Relaxed structures from a DFT study of interstitial H in amorphous InGaZnO4

They can include metastable forms and reference structures, such as a clean host or a free molecule. Learned potentials proposed many of the starting structures, and made any amorphous part.

A periodic cell (Ga24HIn24O96Zn24, charge +1), relaxed in HSE06:
169
Lattice="12.9229 0 0 0 12.9229 0 0 0 12.9229" pbc="T T T"
O 5.74 0.617 0.018
Ga 11.198 2.018 0.118
O 1.906 6.84 0.08
O 8.454 8.286 0.101
O 9.684 3.06 0.19
Ga 12.77 10.71 0.334
In 3.786 0.512 0.714
O 1.665 4.028 0.809
O 11.351 9.698 0.817
O 6.479 10.467 0.942
O 10.9 0.232 0.972
Ga 9.419 6.92 1.006
O 8.185 5.479 1.06
In 6.69 8.438 1.135
Ga 3.443 4.201 1.338
O 8.124 12.883 1.292
O 4.699 8.034 1.445
O 3.495 11.201 1.356
Zn 6.722 1.2 1.587
O 0.406 11.787 1.631
Ga 0.078 0.687 1.715
O 12.094 2.359 1.746
Ga 1.818 6.91 1.941
O 2.041 0.915 2.029
In 12.753 4.371 2.011
In 8.927 3.728 2.099
Ga 5.274 11.149 2.068
Ga 9.608 0.008 2.31
O 6.969 2.968 2.304
O 3.206 5.773 2.379
O 5.198 0.007 2.504
O 9.98 7.595 2.624
Zn 2.093 11.822 2.591
O 2.202 8.576 2.687
Zn 10.788 9.486 2.683
O 3.937 3.141 2.822
O 0.365 6.259 2.819
O 10.788 4.351 2.919
O 7.27 7.511 2.996
Ga 4.007 8.626 3.034
H 8.224 7.757 3.06
O 10.187 11.448 3.225
O 9.398 1.579 3.389
O 5.067 10.066 3.522
O 12.53 0.643 3.596
Ga 5.67 3.21 3.607
In 2.152 2.224 3.757
In 11.377 2.365 3.886
O 0.507 3.415 3.876
Zn 10.541 6.136 3.947
O 5.765 4.971 4.128
Zn 4.04 5.797 4.095
Zn 1.191 9.37 4.15
O 12.148 9.756 4.122
Zn 4.874 0.175 4.342
O 8.749 5.157 4.271
Ga 7.184 6.08 4.342
O 1.593 11.269 4.307
O 4.418 7.722 4.57
In 12.306 11.846 4.637
O 5.879 1.817 4.77
Zn 0.844 6.216 4.762
O 8.174 9.62 4.79
Zn 9.159 11.246 4.833
Zn 7.885 1.386 4.869
Zn 6.201 9.121 4.892
O 3.147 0.973 4.974
O 12.132 5.552 5.52
O 2.678 5.655 5.507
O 10.379 7.514 5.558
O 1.113 8.032 5.619
O 7.139 7.272 5.744
Zn 11.906 8.699 5.721
Zn 9.418 4.045 5.767
O 7.997 12.534 5.766
O 11.087 2.892 5.898
Ga 8.741 8.282 5.875
Zn 12.874 3.814 5.971
Zn 3.112 7.65 6.018
O 7.976 2.87 6.073
O 10.738 11.808 6.094
In 2.518 12.124 6.073
O 4.795 12.315 6.12
O 1.728 3.035 6.396
O 0.5 12.709 6.439
O 2.57 10.157 6.735
In 4.585 1.502 6.82
O 5.908 9.692 6.788
Zn 6.496 11.609 6.766
Ga 2.894 4.394 6.861
Zn 11.061 6.159 6.994
O 4.524 3.595 7.152
O 12.229 9.651 7.411
Zn 1.171 9.12 7.45
In 9.278 12.47 7.522
O 9.762 4.8 7.617
O 4.073 7.772 7.747
O 8.641 8.558 7.669
Zn 4.186 9.924 7.674
O 2.869 0.579 7.798
Ga 7.728 2.284 7.758
In 6.479 7.944 7.833
O 6.334 1.125 7.902
In 1.034 1.628 7.862
In 12.208 11.759 7.851
O 9.322 1.476 8.219
O 12.812 3.541 8.213
In 10.884 2.82 8.311
O 2.392 5.352 8.377
O 6.791 6.025 8.532
O 11.376 7.207 8.531
O 7.542 11.764 8.541
O 12.077 0.914 8.634
Zn 5.693 4.326 8.598
In 10.418 9.091 8.669
Ga 8.439 5.182 8.875
O 10.353 11.222 8.857
Ga 2.988 6.996 8.998
O 7.549 3.561 9.062
O 1.446 8.054 9.093
Zn 0.899 4.613 9.386
O 4.072 10.847 9.352
O 0.83 11.731 9.471
Ga 6.475 0.04 9.589
Ga 12.717 7.504 9.724
In 2.991 12.68 9.8
O 6.228 8.654 9.853
O 4.816 0.68 10.08
O 1.548 1.498 10.138
Zn 8.348 10.818 10.127
O 10.334 3.638 10.238
O 4.793 3.673 10.181
O 9.11 9.003 10.36
O 8.875 5.952 10.496
O 11.928 8.974 10.516
Ga 5.26 10.093 10.519
In 12.669 0.429 10.613
O 12.851 5.914 10.622
O 3.71 6.55 10.633
Zn 0.421 10.277 10.602
O 7.444 1.137 10.753
In 7.674 7.584 10.924
O 6.534 11.365 10.914
O 1.969 4.343 11.112
Ga 3.807 4.767 11.138
In 8.762 2.619 11.169
O 10.601 1.098 11.396
In 5.557 2.113 11.432
In 10.807 5.305 11.383
O 12.037 11.623 11.762
O 4.144 9.438 11.882
O 2.869 12.387 11.944
O 9.137 11.157 11.974
In 1.763 2.448 12.055
O 7 3.573 12.095
In 10.308 9.104 12.069
Ga 0.919 5.421 12.298
Ga 10.382 12.387 12.253
O 6.258 6.902 12.361
O 1.265 9.934 12.359
In 4.017 7.394 12.517
O 0.097 1.362 12.561
O 10.646 6.979 12.568
Ga 2.933 10.658 12.557
Zn 7.249 11.917 12.705
O 3.685 2.45 12.777
O 12.251 4.649 12.84
O 4.536 5.042 12.915
Ga 6.649 5.145 12.87

A periodic cell (Ga24HIn24O96Zn24, charge +1), relaxed in r2SCAN:
169
Lattice="12.9229 0 0 0 12.9229 0 0 0 12.9229" pbc="T T T"
O 5.751 0.617 0.011
O 12.29 4.774 0.031
Ga 11.217 2.006 0.1
O 9.837 3.253 0.059
O 1.917 6.859 0.084
Ga 12.736 10.725 0.311
H 11.391 7.005 0.377
O 8.527 8.387 0.426
In 3.784 0.532 0.713
O 1.704 4.012 0.801
O 11.347 9.688 0.82
O 6.405 10.548 0.836
O 10.875 0.245 0.931
O 8.226 5.408 1.042
In 6.619 8.528 1.113
Ga 3.486 4.203 1.327
O 3.472 11.213 1.343
O 8.131 12.895 1.264
O 4.633 8.088 1.413
Zn 6.726 1.209 1.588
Ga 8.96 7.053 1.639
O 0.398 11.793 1.617
Ga 0.108 0.693 1.737
O 12.122 2.341 1.73
O 2.051 0.922 2.026
Ga 1.857 6.913 1.954
Ga 5.26 11.192 2.035
In 12.826 4.349 2.053
In 8.968 3.742 2.161
O 7.001 2.951 2.316
Ga 9.612 12.92 2.296
O 3.245 5.769 2.382
O 5.193 0.044 2.5
Zn 2.089 11.805 2.585
O 7.366 7.362 2.749
O 10.369 7.497 2.687
O 2.186 8.594 2.703
Zn 10.877 9.429 2.701
O 3.978 3.124 2.801
O 0.413 6.255 2.847
O 10.863 4.286 2.971
Ga 3.995 8.664 3.029
O 10.254 11.475 3.236
O 9.409 1.588 3.365
O 5.105 10.083 3.479
O 12.584 0.654 3.615
Ga 5.7 3.224 3.617
In 2.198 2.237 3.772
In 11.398 2.347 3.909
O 0.539 3.414 3.909
Zn 10.718 6.084 4.008
O 5.806 4.983 4.13
Zn 4.095 5.822 4.098
O 8.781 5.143 4.171
Ga 7.231 6.149 4.167
Zn 1.21 9.363 4.199
O 12.173 9.749 4.161
Zn 4.899 0.154 4.343
O 1.612 11.263 4.301
O 4.431 7.758 4.561
In 12.3 11.84 4.629
Zn 7.893 1.378 4.835
O 5.882 1.819 4.786
Zn 0.897 6.214 4.773
Zn 6.232 9.132 4.833
O 8.186 9.632 4.753
Zn 9.175 11.248 4.813
O 3.181 0.969 4.981
O 12.16 5.551 5.513
O 2.719 5.679 5.499
O 10.403 7.498 5.606
Zn 9.414 4.096 5.722
O 7.157 7.266 5.665
O 1.102 8.016 5.651
O 7.993 12.533 5.733
Ga 8.764 8.284 5.829
Zn 11.913 8.688 5.758
O 11.104 2.905 5.919
O 8.018 2.867 6.031
Zn 0.001 3.819 5.973
Zn 3.11 7.701 6.007
O 10.731 11.803 6.104
In 2.534 12.105 6.071
O 4.802 12.291 6.107
O 1.797 3.047 6.375
O 0.508 12.702 6.436
O 5.888 9.686 6.715
O 2.563 10.104 6.71
Zn 6.5 11.583 6.719
In 4.589 1.536 6.796
Ga 2.938 4.428 6.867
Zn 11.101 6.159 7.007
O 4.589 3.66 7.167
O 12.221 9.63 7.45
Zn 1.163 9.111 7.5
In 9.255 12.441 7.528
O 9.788 4.794 7.575
O 8.616 8.597 7.631
Zn 4.199 9.923 7.641
Ga 7.733 2.282 7.712
O 4.082 7.75 7.729
In 6.472 7.926 7.732
O 2.886 0.578 7.775
In 1.05 1.632 7.835
In 12.191 11.742 7.845
O 6.338 1.127 7.879
O 9.302 1.457 8.237
In 10.896 2.796 8.22
O 12.837 3.544 8.176
O 2.368 5.365 8.37
O 7.502 11.724 8.506
O 12.068 0.913 8.608
Zn 5.768 4.371 8.618
O 11.336 7.177 8.565
In 10.377 9.066 8.718
O 6.958 6.13 8.763
O 10.324 11.204 8.892
O 7.555 3.56 9.028
Ga 8.641 5.076 9.012
Ga 2.966 7.008 8.99
O 1.407 8.044 9.14
O 4.025 10.866 9.298
Zn 0.866 4.636 9.381
Ga 6.443 0.024 9.547
O 0.813 11.707 9.469
O 6.12 8.698 9.729
Ga 12.658 7.466 9.788
In 2.972 12.685 9.784
O 4.801 0.7 10.058
O 1.557 1.504 10.097
O 10.236 3.696 10.109
Zn 8.262 10.742 10.102
O 4.828 3.694 10.158
O 8.983 8.911 10.398
Ga 5.199 10.109 10.48
In 12.666 0.424 10.584
O 3.743 6.557 10.603
In 7.495 7.419 10.637
O 11.845 8.947 10.561
Zn 0.345 10.248 10.581
O 8.911 5.888 10.662
O 12.837 5.871 10.66
O 7.434 1.071 10.751
O 6.484 11.37 10.871
In 8.777 2.546 11.095
O 1.992 4.351 11.094
Ga 3.829 4.773 11.122
O 10.544 1.109 11.37
In 5.569 2.119 11.418
In 10.654 5.117 11.668
O 12.001 11.639 11.74
O 4.099 9.451 11.844
O 9.082 11.146 11.941
O 2.84 12.414 11.938
In 1.789 2.447 12.024
O 7.04 3.558 12.077
In 10.131 9.091 12.161
Ga 10.333 12.38 12.213
Ga 0.949 5.439 12.28
O 6.31 6.931 12.329
O 1.23 9.939 12.336
O 0.082 1.395 12.495
In 4.014 7.401 12.491
Ga 2.895 10.673 12.54
Zn 7.209 11.987 12.64
O 3.72 2.469 12.75
O 10.634 6.982 12.699
O 4.567 5.063 12.897
Ga 6.704 5.152 12.855

A periodic cell (Ga24HIn24O96Zn24, charge +1), relaxed in HSE06:
169
Lattice="12.9229 0 0 0 12.9229 0 0 0 12.9229" pbc="T T T"
O 5.775 0.597 0.032
Ga 11.265 1.964 0.112
O 9.886 3.198 0.07
O 12.255 4.799 0.09
O 1.79 6.888 0.123
H 11.533 7.119 0.159
Ga 12.748 10.739 0.281
O 8.584 8.368 0.453
In 3.795 0.471 0.686
O 1.654 3.979 0.822
O 11.349 9.729 0.801
O 6.412 10.446 0.832
O 10.863 0.227 0.904
O 8.623 5.418 1.004
In 6.627 8.412 1.056
Ga 3.416 4.281 1.338
O 3.48 11.175 1.316
O 8.118 12.838 1.309
O 4.635 8.063 1.394
Zn 6.74 1.183 1.614
O 0.426 11.797 1.583
O 12.157 2.295 1.737
Ga 9.028 7.104 1.729
Ga 0.155 0.676 1.794
O 2.081 0.895 2.038
Ga 1.77 6.93 1.983
Ga 5.264 11.115 2.013
In 12.834 4.318 2.078
In 8.999 3.736 2.255
Ga 9.628 12.906 2.282
O 7.063 2.919 2.373
O 3.163 5.805 2.434
O 5.191 12.893 2.47
Zn 2.107 11.76 2.57
O 7.381 7.266 2.709
O 10.432 7.553 2.744
O 2.176 8.593 2.719
Zn 10.908 9.502 2.697
O 3.977 3.194 2.799
O 0.356 6.235 2.892
O 10.898 4.239 3.022
Ga 3.991 8.602 3.014
O 10.265 11.481 3.243
O 9.441 1.57 3.35
O 5.07 10.042 3.471
O 12.574 0.616 3.631
Ga 5.709 3.235 3.602
In 2.238 2.24 3.729
In 11.418 2.307 3.923
O 0.562 3.37 3.904
Zn 10.792 6.087 4.016
Zn 4.091 5.788 4.109
O 5.821 4.977 4.167
O 8.81 5.141 4.172
Ga 7.251 6.133 4.197
Zn 1.23 9.382 4.229
O 12.191 9.781 4.186
Zn 4.88 0.124 4.298
O 1.631 11.277 4.301
O 4.431 7.722 4.556
O 8.173 9.649 4.608
O 5.865 1.796 4.733
In 12.302 11.839 4.68
Zn 7.881 1.365 4.791
Zn 0.88 6.212 4.804
Zn 6.218 9.127 4.82
Zn 9.154 11.271 4.803
O 3.165 0.958 4.96
O 2.691 5.65 5.502
O 12.153 5.544 5.568
O 10.425 7.501 5.614
Zn 9.435 4.086 5.736
O 7.237 7.307 5.653
O 1.096 8.02 5.662
Ga 8.826 8.364 5.707
O 7.976 12.54 5.742
Zn 11.939 8.686 5.759
O 11.1 2.868 5.915
O 8.029 2.853 5.969
Zn 12.881 3.792 5.978
Zn 3.113 7.654 6.006
O 10.706 11.832 6.115
In 2.51 12.097 6.081
O 4.801 12.289 6.079
O 1.714 3.02 6.404
O 0.485 12.683 6.443
In 4.544 1.466 6.697
O 5.875 9.678 6.704
O 2.543 10.135 6.739
Zn 6.482 11.567 6.714
Ga 2.837 4.407 6.867
Zn 11.052 6.161 7.046
O 4.447 3.55 7.071
O 12.203 9.659 7.448
O 8.709 8.947 7.452
Zn 1.151 9.124 7.514
In 9.236 12.472 7.523
O 9.803 4.739 7.611
Ga 7.738 2.328 7.659
O 3.974 7.778 7.739
In 6.731 8.084 7.735
Zn 4.168 9.837 7.682
O 2.867 0.561 7.76
O 6.246 1.311 7.924
In 1.037 1.623 7.865
In 12.167 11.764 7.859
O 9.275 1.495 8.23
In 10.873 2.815 8.232
O 12.799 3.521 8.229
O 2.344 5.338 8.387
O 7.454 11.819 8.492
O 12.059 0.921 8.623
Zn 5.542 3.764 8.595
O 11.233 7.192 8.613
In 10.393 9.135 8.691
O 7.503 6.493 8.813
O 7.434 3.68 8.881
O 10.296 11.27 8.902
Ga 2.888 7.016 8.985
Ga 8.668 5.043 9.114
O 1.318 8.032 9.139
O 4.032 10.882 9.3
Zn 0.813 4.65 9.401
O 0.804 11.714 9.447
Ga 6.41 0.079 9.553
O 6.133 8.761 9.688
Ga 12.574 7.468 9.826
In 2.993 12.692 9.775
O 4.79 0.732 10.103
O 1.585 1.481 10.09
O 10.064 3.817 10.106
Zn 8.262 10.807 10.085
O 4.775 3.655 10.286
O 8.994 8.953 10.371
O 11.824 9.013 10.522
Ga 5.192 10.125 10.488
In 12.702 0.417 10.572
O 3.673 6.585 10.583
Zn 0.382 10.237 10.552
O 7.409 1.125 10.718
O 12.824 5.884 10.671
In 7.506 7.525 10.652
O 6.485 11.383 10.877
O 1.909 4.327 11.098
Ga 3.732 4.809 11.105
O 8.631 5.711 11.07
In 8.813 2.476 11.166
O 10.548 1.112 11.352
In 5.574 2.125 11.514
O 12.019 11.66 11.722
O 4.103 9.398 11.831
In 10.556 5.078 11.866
O 9.09 11.161 11.929
O 2.867 12.366 11.919
In 1.81 2.441 12.023
O 7.127 3.497 12.147
In 10.133 9.133 12.145
Ga 10.355 12.379 12.185
Ga 0.896 5.442 12.288
O 6.401 6.857 12.334
O 1.231 9.936 12.314
O 0.087 1.42 12.441
Ga 7.392 5.243 12.511
O 10.781 7.083 12.484
In 3.93 7.33 12.525
Ga 2.91 10.628 12.517
Zn 7.21 11.92 12.681
O 3.709 2.403 12.777
O 4.224 5.176 12.846

A periodic cell (Ga24HIn24O96Zn24, charge +1), relaxed in r2SCAN:
169
Lattice="12.9229 0 0 0 12.9229 0 0 0 12.9229" pbc="T T T"
O 5.748 0.631 0.017
O 4.561 5.115 0.03
Ga 11.188 2.014 0.099
O 9.714 3.128 0.142
O 1.866 6.869 0.112
Ga 12.713 10.727 0.357
O 8.618 8.463 0.608
In 3.781 0.551 0.727
O 1.669 4.027 0.825
O 10.847 0.245 0.938
O 11.315 9.707 0.863
O 6.392 10.461 0.88
O 8.154 5.515 1.196
Ga 9.46 6.923 1.186
Ga 3.457 4.213 1.349
In 6.712 8.433 1.264
O 3.439 11.241 1.326
O 4.636 8.123 1.409
O 8.077 12.835 1.351
Zn 6.695 1.18 1.625
Ga 0.093 0.715 1.72
O 0.365 11.805 1.659
O 12.052 2.358 1.752
O 2.032 0.937 2.025
In 12.766 4.341 2.009
Ga 1.778 6.936 1.974
Ga 5.218 11.149 2.028
In 8.924 3.672 2.068
Ga 9.599 -0.001 2.309
O 6.948 2.95 2.322
O 3.136 5.763 2.419
O 5.167 0.016 2.499
Zn 2.076 11.817 2.593
O 2.171 8.59 2.716
Zn 10.788 9.418 2.723
O 3.938 3.13 2.822
O 10.254 7.434 2.763
O 0.319 6.268 2.914
O 10.77 4.375 3
Ga 4.004 8.628 3.051
O 6.822 7.7 3.211
O 10.267 11.506 3.272
O 9.389 1.615 3.356
O 4.985 10.138 3.531
O 12.593 0.694 3.623
Ga 5.656 3.204 3.636
H 9.179 5.769 3.746
In 2.153 2.229 3.783
In 11.372 2.373 3.901
O 0.509 3.444 3.888
Zn 11.291 6.286 3.897
Zn 4 5.809 4.119
O 5.699 4.942 4.218
O 8.554 5.17 4.186
Zn 1.186 9.378 4.186
O 12.139 9.741 4.156
Zn 4.883 0.116 4.346
Ga 6.972 6.244 4.289
O 1.567 11.281 4.308
O 4.345 7.717 4.593
In 12.278 11.857 4.598
Zn 6.346 9.145 4.657
Zn 7.882 1.387 4.832
O 5.871 1.79 4.79
O 8.296 9.602 4.808
Zn 1 6.237 4.862
Zn 9.21 11.248 4.866
O 3.17 0.96 4.97
O 12.236 5.585 5.538
O 2.721 5.684 5.585
O 10.47 7.512 5.621
Zn 9.454 4.109 5.726
O 1.101 8.063 5.673
O 8.01 12.55 5.743
Zn 11.924 8.766 5.812
O 11.11 2.954 5.909
O 7.265 7.126 5.881
Ga 8.804 8.236 5.894
O 8.01 2.923 5.981
Zn 0.016 3.819 5.963
Zn 3.112 7.811 6.053
O 10.751 11.828 6.126
In 2.51 12.127 6.069
O 4.797 12.295 6.136
O 1.798 3.047 6.373
O 0.504 12.744 6.446
O 5.921 9.691 6.599
O 2.594 10.126 6.704
Zn 6.525 11.583 6.702
In 4.597 1.52 6.802
Ga 2.942 4.414 6.913
Zn 11.125 6.195 7.01
O 4.581 3.633 7.194
Zn 1.199 9.171 7.534
O 12.253 9.668 7.503
O 9.784 4.844 7.556
Zn 4.273 10.036 7.579
In 9.257 12.466 7.556
Ga 7.737 2.324 7.671
In 6.436 7.976 7.718
O 8.645 8.597 7.689
O 2.879 0.6 7.784
In 1.042 1.647 7.842
O 4.103 7.803 7.756
O 6.363 1.151 7.867
In 12.195 11.783 7.859
O 9.312 1.508 8.185
O 12.847 3.591 8.171
In 10.91 2.831 8.269
O 2.419 5.369 8.425
O 7.499 11.746 8.525
O 12.069 0.95 8.626
Zn 5.724 4.361 8.645
O 11.366 7.199 8.583
O 6.848 6.165 8.765
In 10.386 9.095 8.759
Ga 8.518 5.194 8.865
O 10.338 11.24 8.912
O 7.557 3.61 8.978
Ga 3.012 7.031 9.011
O 1.453 8.071 9.144
O 4.071 10.933 9.259
Zn 0.903 4.635 9.402
O 0.817 11.75 9.487
Ga 6.459 0.074 9.56
O 6.142 8.762 9.723
Ga 12.709 7.524 9.77
In 2.986 12.728 9.79
O 4.811 0.756 10.056
O 1.537 1.55 10.122
Zn 8.238 10.755 10.133
O 4.82 3.725 10.212
O 10.361 3.657 10.186
O 8.98 8.938 10.433
O 8.916 5.915 10.511
Ga 5.199 10.159 10.477
In 12.661 0.453 10.613
O 3.755 6.593 10.647
In 7.487 7.442 10.618
O 11.858 8.974 10.562
Zn 0.326 10.309 10.614
O 7.441 1.171 10.727
O 12.85 5.92 10.65
O 6.479 11.42 10.904
In 8.78 2.643 11.115
O 1.991 4.382 11.129
Ga 3.829 4.811 11.177
O 10.577 1.113 11.368
In 10.787 5.303 11.433
In 5.582 2.15 11.452
O 4.053 9.497 11.8
O 12.003 11.645 11.766
O 2.828 12.456 11.93
O 9.069 11.162 11.96
In 1.774 2.469 12.055
O 7.038 3.634 12.1
In 10.165 9.069 12.168
Ga 10.329 12.387 12.212
Ga 0.914 5.444 12.308
O 6.362 6.981 12.36
O 1.208 9.963 12.361
In 3.997 7.473 12.515
Ga 2.867 10.712 12.529
O 0.093 1.378 12.569
O 10.58 6.957 12.639
Zn 7.212 11.906 12.716
O 3.709 2.511 12.79
O 12.258 4.647 12.862
Ga 6.691 5.209 12.901

A periodic cell (Ga24HIn24O96Zn24, charge +1), relaxed in HSE06:
169
Lattice="12.9229 0 0 0 12.9229 0 0 0 12.9229" pbc="T T T"
O 5.736 0.656 0.015
O 4.56 5.114 0.024
Ga 11.19 1.988 0.102
O 1.87 6.867 0.118
O 9.711 3.087 0.167
Ga 12.722 10.713 0.34
O 8.62 8.468 0.631
In 3.779 0.543 0.702
O 1.665 4.033 0.822
O 11.328 9.695 0.843
O 10.86 0.225 0.939
O 6.391 10.455 0.902
O 8.169 5.505 1.192
Ga 9.461 6.925 1.191
Ga 3.453 4.224 1.337
In 6.718 8.436 1.273
O 3.44 11.243 1.312
O 8.09 12.842 1.334
O 4.649 8.108 1.398
Zn 6.696 1.169 1.619
O 0.386 11.802 1.621
Ga 0.085 0.697 1.724
O 12.065 2.344 1.742
O 2.031 0.933 2.016
In 12.768 4.32 2.004
Ga 1.777 6.927 1.977
Ga 5.204 11.141 2.034
In 8.932 3.668 2.063
O 6.974 2.94 2.328
Ga 9.604 12.906 2.302
O 3.14 5.763 2.413
O 5.156 0.007 2.492
Zn 2.074 11.816 2.582
O 2.182 8.57 2.731
Zn 10.794 9.44 2.714
O 3.95 3.147 2.809
O 10.273 7.428 2.756
O 0.328 6.239 2.911
O 10.769 4.344 2.993
Ga 4.016 8.596 3.045
O 6.824 7.697 3.207
O 10.233 11.471 3.254
O 9.4 1.587 3.352
O 4.98 10.112 3.52
O 12.537 0.655 3.6
Ga 5.675 3.211 3.625
In 2.18 2.233 3.737
H 9.174 5.804 3.755
In 11.369 2.354 3.89
O 0.52 3.404 3.871
Zn 11.304 6.266 3.878
Zn 4.002 5.782 4.115
O 5.712 4.942 4.212
O 8.565 5.203 4.204
Zn 1.208 9.392 4.201
O 12.157 9.761 4.162
Zn 4.867 0.154 4.34
Ga 6.971 6.253 4.298
O 1.578 11.3 4.309
O 4.351 7.689 4.585
In 12.295 11.858 4.635
Zn 6.345 9.145 4.669
Zn 7.89 1.381 4.83
O 5.875 1.802 4.777
O 8.285 9.607 4.836
Zn 0.995 6.246 4.874
Zn 9.205 11.252 4.864
O 3.154 0.992 4.975
O 12.236 5.583 5.536
O 2.719 5.66 5.583
O 10.466 7.527 5.63
Zn 9.461 4.094 5.731
O 1.133 8.067 5.679
Zn 11.907 8.791 5.81
O 8.013 12.548 5.756
O 11.112 2.94 5.885
O 7.25 7.149 5.884
Ga 8.801 8.24 5.906
O 8.016 2.915 5.974
Zn 12.92 3.802 5.953
Zn 3.131 7.746 6.055
O 10.752 11.831 6.128
In 2.503 12.154 6.074
O 4.787 12.325 6.131
O 1.762 3.055 6.421
O 0.494 12.742 6.454
O 5.907 9.702 6.62
O 2.573 10.18 6.729
Zn 6.51 11.6 6.712
In 4.593 1.52 6.811
Ga 2.922 4.404 6.927
Zn 11.112 6.199 7.007
O 4.556 3.619 7.2
Zn 1.196 9.172 7.522
O 12.251 9.682 7.5
O 9.788 4.836 7.564
Zn 4.243 10.023 7.594
In 9.258 12.468 7.552
Ga 7.738 2.323 7.662
In 6.447 8 7.728
O 8.649 8.599 7.698
O 2.87 0.614 7.79
O 4.086 7.811 7.768
O 6.359 1.161 7.865
In 1.034 1.65 7.866
In 12.193 11.786 7.867
O 9.319 1.51 8.158
O 12.819 3.579 8.206
In 10.901 2.827 8.305
O 2.413 5.379 8.428
O 7.506 11.769 8.533
O 12.072 0.947 8.643
Zn 5.711 4.349 8.643
O 11.374 7.22 8.568
O 6.851 6.189 8.76
In 10.384 9.097 8.765
O 7.541 3.627 8.934
Ga 8.505 5.199 8.851
O 10.332 11.235 8.891
Ga 3 7.038 9.023
O 1.444 8.072 9.143
O 4.08 10.942 9.275
Zn 0.893 4.647 9.401
O 0.806 11.756 9.485
Ga 6.468 0.089 9.565
O 6.153 8.769 9.73
Ga 12.702 7.534 9.767
In 3.003 12.737 9.786
O 4.821 0.762 10.058
O 1.545 1.542 10.127
Zn 8.243 10.758 10.134
O 10.346 3.648 10.219
O 4.82 3.738 10.229
O 8.98 8.935 10.439
O 8.926 5.923 10.485
Ga 5.211 10.166 10.482
In 12.676 0.448 10.616
In 7.493 7.438 10.604
O 11.851 8.977 10.558
Zn 0.325 10.308 10.607
O 7.438 1.207 10.714
O 12.839 5.932 10.651
O 3.739 6.597 10.658
O 6.49 11.425 10.911
O 1.98 4.389 11.135
In 8.785 2.637 11.16
Ga 3.818 4.816 11.186
O 10.576 1.1 11.377
In 5.581 2.159 11.448
In 10.789 5.317 11.42
O 4.067 9.495 11.802
O 12.018 11.649 11.763
O 2.848 12.444 11.916
In 1.767 2.478 12.047
O 9.089 11.153 11.961
O 7.042 3.639 12.099
In 10.153 9.061 12.174
Ga 10.347 12.375 12.212
Ga 0.907 5.454 12.312
O 6.384 6.974 12.348
O 1.219 9.962 12.346
O 0.091 1.394 12.546
In 3.998 7.477 12.513
Ga 2.875 10.707 12.518
O 10.546 6.955 12.622
Zn 7.228 11.877 12.73
O 3.687 2.502 12.781
O 12.251 4.684 12.876
Ga 6.71 5.214 12.893
